Relaxed structures from a DFT study of B on S's site in free-standing monolayer 1T-HfS2

They can include metastable forms and reference structures, such as a clean host or a free molecule. Learned potentials proposed many of the starting structures, and made any amorphous part.

A slab (BHf36S71, charge -2, net moment 1 μB), relaxed in r2SCAN+rVV10:
108
Lattice="21.7999 0 0 -10.8999 18.8793 0 0 0 19" pbc="T T F"
S 19.935 1.013 8.017
S 18.172 4.192 8.023
S 0.009 4.255 8.013
S 1.842 1.036 8.056
S 5.445 1.036 8.085
S 9.083 1.041 8.084
S 12.714 1.037 8.083
S 16.341 1.027 8.068
S 3.644 4.215 8.051
S 7.276 4.199 8.071
S 10.901 4.193 8.073
S 14.528 4.194 8.056
S 9.084 7.349 8.076
S 12.717 7.347 8.067
S 16.354 7.348 8.062
S -1.809 7.361 8.069
S 1.823 7.363 8.082
S 5.453 7.356 8.085
S -3.625 10.496 8.092
S 0.004 10.494 8.108
S 3.63 10.496 8.11
S 7.261 10.494 8.101
S 10.898 10.492 8.083
S 14.538 10.493 8.083
S -5.446 13.64 8.096
S -1.814 13.635 8.107
S 1.817 13.633 8.114
S 5.443 13.635 8.112
S 9.074 13.631 8.097
S 12.719 13.636 8.088
S -7.264 16.79 8.096
S -3.634 16.778 8.1
S 0 16.776 8.104
S 3.631 16.772 8.106
S 7.254 16.768 8.093
S 10.887 16.774 8.08
Hf 7.244 0.015 9.532
Hf 10.899 0.008 9.532
Hf 14.554 0.011 9.536
Hf 18.213 0.023 9.518
Hf -1.685 3.062 9.536
Hf 1.71 3.091 9.547
Hf 5.385 3.148 9.487
Hf 9.065 3.146 9.511
Hf 12.737 3.143 9.504
Hf 16.424 3.141 9.462
Hf -3.596 6.232 9.47
Hf 0.003 6.238 9.495
Hf 3.607 6.244 9.5
Hf 7.254 6.285 9.504
Hf 10.904 6.287 9.501
Hf 14.555 6.279 9.486
Hf -5.439 9.426 9.514
Hf -1.814 9.416 9.543
Hf 5.442 9.429 9.538
Hf 9.08 9.444 9.519
Hf 12.724 9.442 9.509
Hf -7.277 12.608 9.526
Hf -3.641 12.583 9.541
Hf -0.001 12.58 9.549
Hf 7.276 12.607 9.543
Hf 10.9 12.607 9.515
Hf -5.475 15.747 9.541
Hf -1.827 15.739 9.543
Hf 1.822 15.737 9.547
Hf -9.121 15.797 9.515
Hf 9.114 15.793 9.52
Hf 3.585 0.028 9.563
Hf -0.012 0.148 9.567
Hf 1.814 9.418 9.554
Hf 3.639 12.583 9.556
Hf 5.467 15.746 9.555
B 0.017 2.081 10.623
S 7.267 2.111 10.947
S 10.904 2.108 10.95
S 14.545 2.114 10.936
S 18.158 2.1 10.948
S -1.812 5.234 10.943
S 5.45 5.242 10.947
S 9.087 5.248 10.946
S 12.726 5.248 10.937
S 16.362 5.235 10.921
S -3.639 8.367 10.942
S 10.906 8.386 10.947
S 14.534 8.379 10.942
S 3.657 2.106 10.968
S 1.808 5.25 10.964
S -0.004 8.382 10.965
S 3.638 8.378 10.967
S 7.275 8.382 10.961
S -5.455 11.527 10.961
S -1.823 11.534 10.978
S 1.815 11.537 10.987
S 5.455 11.532 10.981
S 9.093 11.534 10.967
S 12.714 11.533 10.956
S -7.274 14.68 10.964
S -3.638 14.683 10.975
S -0.004 14.686 10.981
S 3.63 14.685 10.987
S 7.272 14.683 10.977
S 10.9 14.687 10.966
S -9.074 17.824 10.981
S -5.442 17.831 10.974
S -1.818 17.838 10.969
S 1.813 17.838 10.972
S 5.445 17.837 10.969
S 9.061 17.834 10.981

A slab (BHf36S71, charge -2, net moment 3 μB), relaxed in r2SCAN+rVV10:
108
Lattice="21.7999 0 0 -10.8999 18.8793 0 0 0 19" pbc="T T F"
S 1.862 1.027 8.01
S 19.934 1.026 8.008
S 0 4.215 8.036
S 3.673 4.2 8.049
S 5.469 1.042 8.078
S 9.088 1.046 8.102
S 12.711 1.046 8.102
S 16.33 1.041 8.081
S 7.288 4.202 8.085
S 10.9 4.198 8.104
S 14.514 4.201 8.087
S 18.132 4.195 8.054
S -1.82 7.343 8.087
S 1.82 7.344 8.084
S 5.454 7.348 8.093
S 16.347 7.346 8.093
S 9.088 7.351 8.098
S 12.713 7.35 8.1
S -3.634 10.488 8.097
S -0.001 10.486 8.106
S 3.633 10.489 8.096
S 7.266 10.495 8.107
S 10.9 10.497 8.096
S 14.534 10.495 8.107
S -5.448 13.634 8.104
S -1.815 13.63 8.107
S 1.814 13.63 8.109
S 5.447 13.634 8.103
S 9.081 13.645 8.101
S 12.717 13.646 8.1
S -7.257 16.776 8.084
S -3.629 16.777 8.105
S 0 16.777 8.101
S 3.627 16.777 8.106
S 7.255 16.774 8.084
S 10.898 16.809 8.088
Hf 3.618 0.01 9.515
Hf 7.262 0.002 9.538
Hf 10.9 -0.001 9.546
Hf 14.538 0.001 9.541
Hf 18.181 0.009 9.515
Hf -0.002 0.149 9.525
Hf -1.78 3.092 9.482
Hf 1.787 3.1 9.471
Hf 5.427 3.145 9.503
Hf 9.076 3.146 9.539
Hf 12.723 3.145 9.54
Hf 16.375 3.143 9.505
Hf 0.002 6.266 9.518
Hf 3.629 6.266 9.512
Hf 7.266 6.291 9.529
Hf 10.9 6.295 9.539
Hf 14.536 6.29 9.53
Hf 18.175 6.262 9.514
Hf -5.449 9.436 9.541
Hf -1.817 9.424 9.541
Hf 1.818 9.425 9.541
Hf 5.45 9.437 9.541
Hf 9.083 9.449 9.541
Hf 12.716 9.449 9.541
Hf -7.276 12.604 9.542
Hf -3.637 12.581 9.548
Hf 0 12.576 9.547
Hf 3.637 12.581 9.548
Hf 7.275 12.604 9.543
Hf 10.899 12.607 9.533
Hf -5.458 15.734 9.544
Hf -1.819 15.729 9.545
Hf 1.819 15.728 9.546
Hf 5.456 15.734 9.546
Hf -9.107 15.786 9.523
Hf 9.105 15.787 9.523
B 0.004 2.118 10.62
S 3.638 2.097 10.948
S -1.808 5.205 10.941
S 1.811 5.207 10.938
S 7.264 2.099 10.965
S 10.9 2.097 10.985
S 14.536 2.099 10.966
S 18.162 2.093 10.952
S 5.448 5.236 10.961
S 9.083 5.246 10.976
S 12.717 5.246 10.978
S 16.354 5.235 10.961
S -3.635 8.368 10.967
S 0.001 8.371 10.974
S 3.636 8.369 10.966
S 7.269 8.387 10.984
S 10.901 8.391 10.977
S 14.532 8.387 10.983
S -5.454 11.533 10.981
S -1.818 11.525 10.983
S 1.817 11.525 10.985
S 5.455 11.533 10.98
S 9.087 11.544 10.982
S 12.713 11.544 10.98
S -7.276 14.694 10.971
S -3.634 14.679 10.99
S 0 14.675 10.983
S 3.633 14.679 10.992
S 7.275 14.693 10.972
S 10.9 14.705 10.976
S -5.452 17.834 10.968
S -1.818 17.828 10.982
S 1.817 17.827 10.982
S 5.451 17.833 10.971
S -9.088 17.866 10.957
S 9.085 17.862 10.958

A slab (BHf36S71, charge -2, net moment 1 μB), relaxed in HSE06:
108
Lattice="21.8967 0 0 -10.9484 18.9631 0 0 0 19" pbc="T T F"
S 1.859 1.031 8.036
S 20.038 1.032 8.036
S 3.659 4.225 8.05
S 18.238 4.224 8.049
S -0.001 4.268 8.02
S 5.476 1.037 8.084
S 9.125 1.043 8.092
S 12.772 1.043 8.091
S 16.421 1.037 8.082
S 7.309 4.214 8.07
S 10.948 4.21 8.08
S 14.588 4.214 8.07
S -1.821 7.392 8.082
S 1.822 7.392 8.083
S 5.475 7.386 8.078
S 9.124 7.379 8.074
S 12.773 7.379 8.074
S 16.422 7.386 8.077
S -3.642 10.543 8.103
S 0 10.541 8.112
S 3.643 10.543 8.105
S 7.293 10.54 8.095
S 10.949 10.537 8.083
S 14.603 10.54 8.093
S -5.467 13.698 8.106
S -1.822 13.696 8.116
S 1.823 13.695 8.117
S 5.467 13.697 8.107
S 9.117 13.69 8.093
S 12.78 13.69 8.092
S 3.647 16.85 8.109
S 10.948 16.842 8.082
S -7.289 16.856 8.096
S -3.647 16.851 8.109
S 0 16.85 8.111
S 7.289 16.855 8.096
Hf 3.596 0.03 9.538
Hf 7.276 0.012 9.539
Hf 10.949 0.007 9.536
Hf 14.621 0.012 9.537
Hf 18.3 0.029 9.537
Hf 5.405 3.16 9.479
Hf 9.104 3.158 9.513
Hf 12.793 3.159 9.512
Hf 16.492 3.16 9.478
Hf -3.617 6.265 9.486
Hf 0 6.263 9.507
Hf 3.617 6.265 9.488
Hf 7.282 6.31 9.495
Hf 10.949 6.315 9.502
Hf 14.615 6.31 9.496
Hf -5.464 9.468 9.524
Hf -1.822 9.458 9.547
Hf 1.822 9.458 9.548
Hf 5.464 9.468 9.527
Hf 9.118 9.484 9.511
Hf 12.779 9.484 9.511
Hf -3.655 12.639 9.547
Hf 3.656 12.639 9.549
Hf -7.308 12.661 9.531
Hf 7.308 12.661 9.533
Hf 10.949 12.662 9.511
Hf -5.496 15.817 9.548
Hf -1.832 15.808 9.548
Hf 1.833 15.808 9.549
Hf 5.496 15.817 9.548
Hf -9.157 15.863 9.51
Hf 9.157 15.863 9.511
Hf 0 0.152 9.574
Hf -1.699 3.088 9.554
Hf 1.698 3.088 9.553
Hf 0 12.635 9.552
B 0 2.097 10.623
S 7.294 2.121 10.942
S 14.603 2.121 10.941
S 5.471 5.264 10.934
S 9.121 5.273 10.94
S 12.776 5.273 10.94
S 16.427 5.264 10.933
S 7.304 8.418 10.948
S 10.948 8.424 10.942
S 14.594 8.419 10.947
S 3.669 2.11 10.96
S 10.949 2.117 10.951
S 18.227 2.11 10.96
S -1.823 5.276 10.957
S 1.823 5.276 10.957
S -3.656 8.413 10.951
S 0 8.422 10.963
S 3.656 8.413 10.953
S -5.479 11.581 10.965
S -1.828 11.587 10.979
S 1.827 11.586 10.98
S 5.48 11.581 10.968
S 9.131 11.583 10.955
S 12.767 11.584 10.955
S -7.306 14.746 10.962
S -3.651 14.748 10.978
S 3.651 14.749 10.979
S 7.306 14.746 10.963
S 10.948 14.75 10.957
S 0 14.751 10.98
S -9.107 17.901 10.978
S -5.471 17.913 10.968
S -1.824 17.916 10.971
S 1.825 17.917 10.97
S 5.471 17.913 10.967
S 9.106 17.901 10.978

A slab (BHf36S71, charge +2, net moment 1 μB), relaxed in HSE06:
108
Lattice="21.8967 0 0 -10.9484 18.9631 0 0 0 19" pbc="T T F"
S 19.851 0.926 7.82
S 18.209 4.212 7.947
S 10.927 16.824 7.947
S 16.325 1.045 8.026
S 7.243 16.776 8.026
S 12.729 1.061 8.118
S 1.757 1.306 8.106
S 0.185 4.028 8.106
S 14.573 4.218 8.091
S -1.747 7.311 8.132
S 12.769 7.374 8.149
S 16.441 7.35 8.101
S -3.646 10.518 8.094
S 0.02 10.503 8.121
S 10.946 10.532 8.149
S 14.595 10.533 8.113
S -5.488 13.707 8.094
S -1.834 13.691 8.104
S 1.816 13.673 8.115
S 5.459 13.654 8.118
S 9.114 13.672 8.091
S 12.761 13.724 8.101
S 3.608 16.832 8.085
S -3.667 16.889 8.121
S -0.024 16.86 8.115
S -7.315 16.955 8.131
S 5.435 1.118 8.236
S 9.104 1.089 8.169
S 10.939 4.23 8.177
S 1.861 7.308 8.237
S 9.125 7.376 8.221
S 3.671 10.501 8.169
S 7.308 10.519 8.177
S 7.32 4.247 8.252
S 3.756 4.276 8.27
S 5.513 7.376 8.252
B 0.36 2.315 8.891
Hf 19.935 3.062 9.24
Hf 10.795 18.895 9.241
Hf 7.208 18.911 9.38
Hf 16.369 3.133 9.471
Hf 14.611 6.319 9.55
Hf 18.254 6.293 9.52
Hf -1.84 9.482 9.517
Hf 16.42 9.472 9.534
Hf -3.658 12.638 9.528
Hf -0.013 12.637 9.54
Hf 14.588 12.645 9.534
Hf 10.953 12.655 9.55
Hf -5.482 15.789 9.517
Hf -1.836 15.794 9.539
Hf 1.797 15.787 9.537
Hf 5.43 15.782 9.511
Hf 9.073 15.771 9.471
Hf 12.751 15.824 9.52
Hf 3.609 18.935 9.511
Hf 9.183 3.171 9.648
Hf 12.773 3.156 9.57
Hf 10.983 6.338 9.629
Hf 1.835 9.505 9.573
Hf 5.513 9.528 9.649
Hf 9.156 9.504 9.628
Hf 12.786 9.489 9.572
Hf 3.635 12.647 9.565
Hf 7.295 12.645 9.57
Hf -0.003 18.949 9.565
Hf -3.625 18.961 9.573
Hf 5.628 3.188 9.725
Hf 0 6.368 9.668
Hf 3.751 6.441 9.725
Hf 7.365 6.359 9.721
Hf -7.259 18.94 9.668
Hf 2.194 3.374 9.839
S 18.315 2.069 10.824
S 9.124 17.987 10.824
S -1.81 5.051 10.855
S 16.46 5.213 10.934
S -3.634 8.377 10.946
S -7.335 14.789 10.946
S 10.92 14.81 10.934
S 5.462 17.903 10.915
S -9.304 18.031 10.855
S 10.988 2.084 11.034
S 14.635 2.087 10.956
S 12.822 5.256 11.013
S -0.024 8.415 11.023
S 14.626 8.42 10.983
S 10.988 8.451 11.044
S -5.478 11.586 10.956
S -1.841 11.563 10.96
S 1.8 11.586 10.998
S 5.474 11.635 11.034
S 9.138 11.637 11.013
S 12.78 11.618 10.983
S -3.68 14.748 10.96
S -0.024 14.735 10.974
S 3.629 14.749 10.978
S 7.3 14.791 10.956
S -5.498 17.896 11.023
S -1.84 17.889 10.998
S 1.814 17.892 10.978
S 7.362 2.07 11.099
S 5.521 5.294 11.148
S 9.183 5.269 11.097
S 3.649 8.501 11.099
S 7.33 8.479 11.097
S 3.724 2.071 11.18
S 1.831 5.35 11.18

A slab (BHf36S71, charge +1), relaxed in HSE06:
108
Lattice="21.8967 0 0 -10.9484 18.9631 0 0 0 19" pbc="T T F"
S 19.818 0.907 7.776
S 18.217 4.201 7.906
S 10.922 16.836 7.908
S 16.32 1.038 7.996
S 14.575 4.211 8.046
S 16.439 7.352 8.049
S 9.109 13.678 8.047
S 7.234 16.775 7.996
S 9.097 1.082 8.132
S 12.728 1.055 8.08
S 10.939 4.225 8.129
S -1.739 7.31 8.097
S 12.767 7.373 8.095
S -3.639 10.517 8.058
S 0.02 10.499 8.09
S 3.661 10.498 8.132
S 7.304 10.521 8.13
S 10.943 10.531 8.096
S 14.596 10.535 8.064
S -5.485 13.714 8.059
S -1.834 13.691 8.069
S 1.812 13.672 8.08
S 5.453 13.656 8.081
S 12.761 13.722 8.05
S 3.605 16.831 8.055
S -3.671 16.892 8.091
S -0.027 16.857 8.08
S -7.312 16.963 8.098
S 5.433 1.124 8.206
S 1.792 1.324 8.179
S 0.218 4.05 8.179
S 7.307 4.242 8.216
S 1.865 7.304 8.206
S 5.502 7.367 8.216
S 9.12 7.373 8.17
S 3.706 4.247 8.295
B 0.401 2.339 9.087
Hf 19.994 3.032 9.189
Hf 10.798 18.961 9.19
Hf 16.393 3.131 9.427
Hf 9.084 15.792 9.428
Hf 7.221 18.918 9.365
Hf 12.776 3.154 9.524
Hf 14.618 6.314 9.493
Hf 18.271 6.273 9.462
Hf -1.831 9.461 9.493
Hf 12.787 9.49 9.517
Hf 16.426 9.467 9.484
Hf -3.661 12.636 9.489
Hf -0.016 12.629 9.508
Hf 3.632 12.64 9.528
Hf 7.294 12.648 9.525
Hf 10.952 12.663 9.494
Hf 14.587 12.653 9.485
Hf -5.495 15.808 9.494
Hf -1.845 15.795 9.508
Hf 1.795 15.785 9.504
Hf 5.434 15.784 9.484
Hf 12.743 15.847 9.463
Hf -0.011 18.95 9.528
Hf 3.613 18.937 9.483
Hf 3.64 0.017 9.633
Hf 7.3 0.001 9.554
Hf 9.169 3.166 9.6
Hf 0.01 6.305 9.632
Hf 10.981 6.334 9.573
Hf 1.827 9.482 9.553
Hf 5.501 9.519 9.6
Hf 9.151 9.504 9.574
Hf 5.594 3.192 9.697
Hf 3.737 6.409 9.697
Hf 7.357 6.355 9.672
Hf 2.172 3.361 9.98
S 18.32 2.071 10.788
S -1.841 5.056 10.825
S -9.315 18.002 10.826
S 9.128 17.991 10.789
S 14.634 2.093 10.915
S 16.455 5.215 10.884
S -3.643 8.369 10.9
S 14.622 8.418 10.929
S -5.485 11.582 10.911
S -1.845 11.562 10.925
S 12.776 11.615 10.93
S -3.682 14.744 10.926
S -0.027 14.734 10.939
S 3.625 14.744 10.943
S -7.347 14.784 10.901
S 7.305 14.788 10.916
S 10.919 14.803 10.885
S 1.808 17.891 10.943
S 5.452 17.897 10.89
S 10.987 2.088 10.989
S 9.185 5.27 11.046
S 12.82 5.259 10.961
S -0.024 8.41 10.986
S 7.332 8.48 11.047
S 10.987 8.45 10.988
S 1.8 11.587 10.964
S 5.477 11.632 10.989
S 9.14 11.634 10.962
S -5.502 17.898 10.986
S -1.838 17.889 10.965
S 7.371 2.076 11.061
S 5.532 5.301 11.124
S 3.658 8.506 11.061
S 3.797 2.035 11.224
S 1.836 5.431 11.224

A slab (BHf36S71, charge -1, net moment 2 μB), relaxed in HSE06:
108
Lattice="21.8967 0 0 -10.9484 18.9631 0 0 0 19" pbc="T T F"
S 1.875 1.03 8.008
S 20.021 1.031 8.01
S -0.001 4.232 8.046
S 3.69 4.216 8.048
S 5.497 1.042 8.082
S 9.132 1.045 8.11
S 12.765 1.046 8.112
S 16.399 1.044 8.086
S 7.321 4.213 8.085
S 10.95 4.209 8.1
S 14.577 4.214 8.092
S 18.205 4.218 8.054
S -1.825 7.374 8.098
S 1.822 7.374 8.093
S 5.476 7.377 8.084
S 9.127 7.377 8.081
S 12.772 7.377 8.086
S 16.42 7.377 8.092
S -3.644 10.535 8.111
S -0.002 10.532 8.118
S 3.642 10.535 8.105
S 7.294 10.54 8.087
S 10.95 10.542 8.078
S 14.604 10.54 8.093
S -5.463 13.695 8.106
S -1.821 13.691 8.125
S 1.819 13.691 8.123
S 5.463 13.697 8.102
S 9.119 13.709 8.081
S 12.779 13.708 8.083
S -3.639 16.848 8.116
S 0 16.85 8.126
S 3.639 16.85 8.115
S -7.282 16.851 8.085
S 7.282 16.852 8.085
S 10.949 16.89 8.078
Hf 3.632 0.012 9.511
Hf 7.293 0.003 9.544
Hf 14.603 0.003 9.546
Hf 18.264 0.012 9.513
Hf 0 0.158 9.524
Hf 1.793 3.104 9.473
Hf 20.102 3.104 9.476
Hf 5.449 3.155 9.496
Hf 9.116 3.158 9.534
Hf 12.779 3.158 9.538
Hf 16.446 3.155 9.503
Hf 0 6.282 9.524
Hf 3.642 6.286 9.504
Hf 7.296 6.315 9.51
Hf 10.948 6.32 9.518
Hf 14.601 6.315 9.518
Hf 18.255 6.286 9.512
Hf -1.825 9.461 9.549
Hf 1.825 9.461 9.544
Hf 5.473 9.475 9.524
Hf 9.123 9.49 9.509
Hf 12.774 9.49 9.513
Hf 16.424 9.475 9.533
Hf 3.654 12.637 9.547
Hf -7.308 12.661 9.525
Hf 7.308 12.661 9.52
Hf 10.948 12.667 9.501
Hf -5.485 15.808 9.546
Hf 5.484 15.808 9.543
Hf -9.148 15.861 9.505
Hf 9.148 15.861 9.504
Hf 10.948 0 9.556
Hf -3.654 12.637 9.553
Hf 0 12.632 9.56
Hf -1.828 15.8 9.559
Hf 1.828 15.8 9.558
B 0.001 2.13 10.611
S 3.659 2.104 10.938
S 18.239 2.104 10.942
S -1.823 5.228 10.937
S 1.825 5.229 10.934
S 5.476 5.262 10.944
S 7.306 8.427 10.948
S 10.947 8.435 10.946
S 9.131 11.595 10.944
S 12.763 11.596 10.947
S 10.948 14.766 10.942
S -9.125 17.939 10.943
S 9.126 17.938 10.943
S 7.297 2.113 10.959
S 10.947 2.112 10.976
S 14.599 2.112 10.964
S 9.123 5.276 10.957
S 12.771 5.276 10.961
S 16.42 5.261 10.952
S -3.657 8.409 10.962
S 0.002 8.407 10.968
S 3.658 8.408 10.955
S 14.589 8.428 10.955
S -5.486 11.585 10.968
S -1.829 11.576 10.985
S 1.831 11.575 10.981
S 5.486 11.584 10.961
S -3.655 14.744 10.984
S 0 14.742 10.992
S 3.656 14.743 10.981
S -7.314 14.756 10.955
S 7.314 14.755 10.952
S -5.478 17.913 10.964
S -1.827 17.909 10.986
S 1.826 17.908 10.987
S 5.478 17.911 10.964

A slab (BHf36S71, charge -1), relaxed in HSE06:
108
Lattice="21.8967 0 0 -10.9484 18.9631 0 0 0 19" pbc="T T F"
S 19.812 0.904 7.798
S 18.226 4.192 7.907
S 10.918 16.849 7.906
S 16.316 1.032 8.013
S 16.444 7.354 8.05
S 12.766 13.724 8.049
S 7.227 16.776 8.012
S 9.102 1.077 8.14
S 12.729 1.051 8.099
S 10.941 4.219 8.114
S 14.577 4.208 8.052
S -1.739 7.31 8.09
S 12.776 7.37 8.084
S -3.631 10.522 8.064
S 0.025 10.502 8.097
S 3.659 10.505 8.14
S 7.3 10.526 8.113
S 10.946 10.539 8.083
S 14.604 10.539 8.05
S -5.477 13.718 8.064
S -1.828 13.694 8.094
S 1.811 13.673 8.107
S 5.45 13.659 8.099
S 9.108 13.681 8.052
S 3.603 16.83 8.077
S -3.665 16.895 8.097
S -0.026 16.856 8.107
S -7.312 16.962 8.09
S 5.445 1.125 8.201
S 1.795 1.315 8.163
S 0.211 4.058 8.163
S 7.314 4.248 8.205
S 3.736 4.264 8.218
S 1.872 7.314 8.201
S 5.51 7.37 8.205
S 9.131 7.379 8.152
B 0.4 2.339 9.08
Hf 21.744 0.007 9.217
Hf 20.001 3.025 9.216
Hf 16.398 3.135 9.44
Hf 9.089 15.795 9.44
Hf 7.22 18.918 9.392
Hf 12.767 3.161 9.533
Hf -3.615 6.267 9.462
Hf 14.62 6.315 9.489
Hf -1.822 9.446 9.503
Hf -5.46 9.464 9.481
Hf 12.787 9.49 9.502
Hf -3.66 12.636 9.503
Hf -0.016 12.617 9.536
Hf 7.296 12.638 9.532
Hf -7.307 12.663 9.481
Hf 10.954 12.664 9.488
Hf -5.504 15.823 9.503
Hf -1.855 15.802 9.536
Hf 1.792 15.784 9.535
Hf 5.438 15.779 9.508
Hf -9.154 15.86 9.461
Hf 3.61 18.944 9.509
Hf 3.629 0.038 9.624
Hf 7.285 0.023 9.568
Hf 9.149 3.169 9.6
Hf 0.023 6.286 9.625
Hf 7.345 6.348 9.649
Hf 10.973 6.333 9.561
Hf 1.838 9.459 9.568
Hf 5.494 9.499 9.6
Hf 9.146 9.497 9.561
Hf 3.634 12.628 9.554
Hf -0.02 18.957 9.554
Hf 5.574 3.206 9.696
Hf 3.739 6.385 9.696
Hf 2.196 3.375 9.906
S 18.315 2.069 10.81
S -1.829 5.067 10.835
S -9.3 18.006 10.835
S 9.125 17.988 10.809
S 14.634 2.101 10.941
S 16.456 5.221 10.891
S -3.642 8.367 10.92
S 14.622 8.422 10.924
S -5.486 11.582 10.915
S -1.848 11.557 10.944
S 12.779 11.613 10.924
S -3.689 14.746 10.944
S -7.348 14.786 10.92
S 7.312 14.783 10.94
S 10.924 14.801 10.89
S 5.452 17.897 10.916
S 10.985 2.095 10.998
S 9.188 5.276 11.04
S 12.821 5.268 10.961
S -0.018 8.399 10.993
S 7.338 8.48 11.039
S 10.99 8.453 10.987
S 1.806 11.581 10.986
S 5.483 11.627 10.998
S 9.148 11.63 10.96
S -0.03 14.732 10.972
S 3.627 14.741 10.97
S -5.509 17.908 10.992
S -1.841 17.897 10.986
S 1.807 17.894 10.971
S 7.367 2.089 11.09
S 5.56 5.317 11.131
S 3.668 8.496 11.09
S 3.79 2.048 11.202
S 1.844 5.418 11.202

A slab (BHf36S71, charge -2, net moment 1 μB), relaxed in HSE06:
108
Lattice="21.8967 0 0 -10.9484 18.9631 0 0 0 19" pbc="T T F"
S 2.038 1.025 7.931
S 19.858 1.023 7.93
S 3.814 4.29 7.989
S 18.081 4.291 7.987
S 10.948 16.966 8.024
S 9.154 1.048 8.098
S 12.742 1.048 8.096
S 5.576 1.061 8.059
S 16.32 1.06 8.059
S 7.375 4.249 8.06
S 10.948 4.247 8.095
S 14.521 4.249 8.06
S 5.504 7.403 8.121
S 9.138 7.414 8.107
S 12.758 7.414 8.109
S 16.392 7.403 8.12
S 7.297 10.563 8.132
S 10.948 10.575 8.105
S 14.599 10.563 8.132
S -5.451 13.678 8.13
S 5.451 13.678 8.13
S 9.118 13.739 8.102
S 12.778 13.739 8.102
S -7.247 16.822 8.059
S -3.619 16.821 8.116
S 0 16.824 8.122
S 3.618 16.821 8.116
S 7.246 16.822 8.058
S -1.763 7.283 8.204
S 1.763 7.283 8.204
S -3.629 10.501 8.152
S 0 10.477 8.177
S 3.629 10.501 8.152
S -1.81 13.653 8.156
S 1.81 13.653 8.157
S 0.001 3.996 8.312
Hf -0.001 0.369 9.378
Hf 2.162 3.078 9.448
Hf 19.735 3.077 9.444
Hf -7.253 18.947 9.449
Hf 7.251 18.946 9.449
Hf 5.614 3.17 9.489
Hf 9.166 3.161 9.534
Hf 12.731 3.161 9.534
Hf 16.283 3.169 9.489
Hf 3.676 6.28 9.539
Hf 7.327 6.345 9.546
Hf 10.948 6.35 9.55
Hf 14.569 6.344 9.546
Hf 18.222 6.279 9.539
Hf 9.128 9.522 9.55
Hf 12.768 9.522 9.55
Hf 10.947 12.71 9.52
Hf -9.165 15.927 9.478
Hf 9.163 15.927 9.478
Hf -3.617 18.941 9.522
Hf 0.001 18.949 9.548
Hf 3.617 18.941 9.523
Hf -1.824 9.399 9.603
Hf 1.825 9.399 9.603
Hf 5.479 9.474 9.57
Hf 16.418 9.473 9.57
Hf -3.647 12.614 9.588
Hf 0.001 12.585 9.606
Hf 3.648 12.614 9.588
Hf -7.309 12.683 9.558
Hf 7.308 12.683 9.559
Hf -5.47 15.795 9.564
Hf -1.816 15.774 9.573
Hf 1.818 15.773 9.574
Hf 5.469 15.795 9.565
B -0.001 2.64 9.732
Hf 0 6.155 9.773
S 10.948 14.84 10.937
S -9.169 18.064 10.852
S 9.168 18.065 10.852
S 3.789 2.052 10.968
S 7.346 2.093 10.965
S 10.948 2.098 11.005
S 14.552 2.093 10.965
S 18.109 2.053 10.966
S -1.951 5.176 11.016
S 1.952 5.177 11.016
S 5.533 5.244 10.967
S 16.364 5.243 10.966
S 9.144 5.271 10.978
S 12.753 5.271 10.98
S -3.683 8.399 11.01
S 3.684 8.4 11.01
S 7.325 8.438 11.003
S 14.572 8.438 11.002
S 10.949 8.455 10.985
S -1.832 11.542 11.028
S 1.832 11.542 11.029
S -5.497 11.598 11.003
S 5.498 11.598 11.003
S 9.141 11.633 10.982
S 12.755 11.633 10.981
S -3.646 14.73 11.012
S 0 14.719 11.018
S 3.646 14.73 11.013
S -7.339 14.806 10.959
S 7.339 14.806 10.96
S -5.444 17.906 10.956
S -1.814 17.894 10.991
S 1.814 17.894 10.99
S 5.444 17.906 10.958
S 0 8.366 11.07
